Relaxed structures from a DFT study of gaseous SiH3(OCH2CF3); name: (2,2,2-trifluoroethoxy)silane

They can include metastable forms and fragments. An ion may have rearranged or come apart. Learned potentials proposed many of the starting structures.

The neutral form of SiH3(OCH2CF3) (2 C, 3 F, 5 H, 1 O and 1 Si atoms, singlet), relaxed in ωB97X-D3(BJ):
12
pbc="F F F"
Si -0.356 1.695 0.779
H 0.534 2.435 -0.143
H 0.414 1.265 1.976
H -1.498 2.55 1.167
F 0.165 -0.903 -2.209
C 0.631 -1.092 -0.968
F 1.635 -0.213 -0.776
F 1.154 -2.329 -0.906
C -0.45 -0.929 0.088
O -1.007 0.351 0.059
H -1.23 -1.665 -0.122
H 0.008 -1.164 1.056

The cation of SiH3(OCH2CF3) (2 C, 3 F, 5 H, 1 O and 1 Si atoms, charge +1, doublet), relaxed in ωB97X-D3(BJ):
12
pbc="F F F"
Si -0.145 1.382 0.708
H -0.29 2.678 0.047
H -0.888 1.15 1.953
H -3.388 2.05 0.225
F 1.854 -0.428 -1.478
C 1.229 -1.294 -0.842
F 1.396 1.012 0.98
F 1.813 -2.396 -0.727
C -0.138 -1.082 -0.294
O -0.562 0.208 -0.426
H -0.765 -1.784 -0.878
H -0.115 -1.495 0.73

The anion of SiH3(OCH2CF3) (2 C, 3 F, 5 H, 1 O and 1 Si atoms, charge -1, doublet), relaxed in ωB97X-D3(BJ):
12
pbc="F F F"
Si -1.842 -0.411 1.041
H -1.522 -1.076 2.35
H -3.404 -0.56 1.142
H -1.811 1.095 1.212
F 2.207 -1.176 -1.018
C 1.764 0.082 -0.824
F 2.123 0.787 -1.936
F 2.486 0.595 0.193
C 0.267 0.167 -0.604
O -0.1 -0.541 0.511
H -0.2 -0.206 -1.533
H 0.033 1.244 -0.535

The neutral form of SiH2(OCH2CF3) (2 C, 3 F, 4 H, 1 O and 1 Si atoms, doublet), relaxed in ωB97X-D3(BJ):
11
pbc="F F F"
Si -0.692 -1.856 0.719
H -0.932 -2.465 2.054
H 0.416 -2.549 -0.008
F 0.58 1.965 -1.627
C -0.226 1.229 -0.841
F -1.107 2.056 -0.265
F -0.918 0.39 -1.635
C 0.606 0.468 0.18
O -0.202 -0.298 1.026
H 1.15 1.204 0.776
H 1.326 -0.143 -0.377

The cation of SiH2(OCH2CF3) (2 C, 3 F, 4 H, 1 O and 1 Si atoms, charge +1, singlet), relaxed in ωB97X-D3(BJ):
11
pbc="F F F"
Si -0.588 -1.659 0.317
H -1.692 -2.068 1.183
H 0.482 -2.63 0.055
F 0.441 2.408 -1.287
C -0.052 1.588 -0.48
F -1.279 1.687 -0.309
F -1.103 -1.096 -1.098
C 0.8 0.611 0.25
O 0.07 -0.266 0.999
H 1.449 1.25 0.88
H 1.473 0.174 -0.51

The anion of SiH2(OCH2CF3) (2 C, 3 F, 4 H, 1 O and 1 Si atoms, charge -1, singlet), relaxed in ωB97X-D3(BJ):
11
pbc="F F F"
Si 1.73 1.772 0.428
H 0.934 1.863 1.761
H 0.672 2.629 -0.323
F -0.262 -1.665 -1.736
C -0.585 -1.433 -0.448
F 0.009 -2.4 0.279
F -1.928 -1.649 -0.347
C -0.239 -0.031 0.017
O 1.113 0.194 -0.073
H -0.617 0.059 1.049
H -0.828 0.661 -0.607
